Relaxed structures: P63/mmc MoS2(0001) on Fm-3m ZrO2(111)

4 cells of MoS2(0001) on 3 of ZrO2(111), with [2-1-10] along [1-21]; the film is strained by −2.0% and −2.0% in the plane and +1.5% along its normal. The learned potential PET-MAD placed the film on the substrate, for up to three pairs of terminations. DFT then relaxed up to 6 Å on each side of the interface, with the rest of the substrate held and the rest of the film rigid, and the same atoms of each slab alone.

The strained slab of P63/mmc MoS2(0001) alone (16 Mo and 32 S atoms), relaxed in r2SCAN+rVV10:
48
Lattice="0 6.2226 0 -5.3889 -3.1113 0 0 0 35.84" pbc="T T F"
S -3.604 -0.522 7.005
S -0.909 1.034 7.005
S -3.603 2.589 7.005
S -0.91 4.145 7.005
Mo -2.707 1.033 8.578
Mo -0.013 2.588 8.578
Mo -2.707 4.144 8.578
Mo -0.012 5.699 8.578
S -3.604 -0.522 10.151
S -0.91 1.034 10.151
S -3.604 2.59 10.151
S -0.91 4.146 10.151
S -2.704 1.036 13.2
S -0.009 2.592 13.2
S -2.704 4.147 13.2
S -0.009 5.703 13.2
Mo -3.601 -0.521 14.773
Mo -0.907 1.034 14.773
Mo -3.601 2.59 14.773
Mo -0.907 4.146 14.773
S -2.704 1.035 16.348
S -0.009 2.59 16.348
S -2.704 4.146 16.348
S -0.009 5.702 16.348
S -3.603 -0.521 19.494
S -0.908 1.035 19.494
S -3.603 2.59 19.494
S -0.908 4.146 19.494
Mo -2.705 1.035 21.069
Mo -0.011 2.591 21.069
Mo -2.705 4.146 21.069
Mo -0.011 5.702 21.069
S -3.602 -0.52 22.642
S -0.908 1.036 22.642
S -3.602 2.591 22.642
S -0.908 4.147 22.642
S -2.703 1.042 25.689
S -0.008 2.597 25.689
S -2.703 4.153 25.689
S -0.008 5.709 25.689
Mo -3.6 -0.517 27.262
Mo -0.906 1.039 27.262
Mo -3.6 2.594 27.262
Mo -0.906 4.15 27.262
S -2.702 1.04 28.835
S -0.007 2.595 28.835
S -2.702 4.151 28.835
S -0.007 5.707 28.835
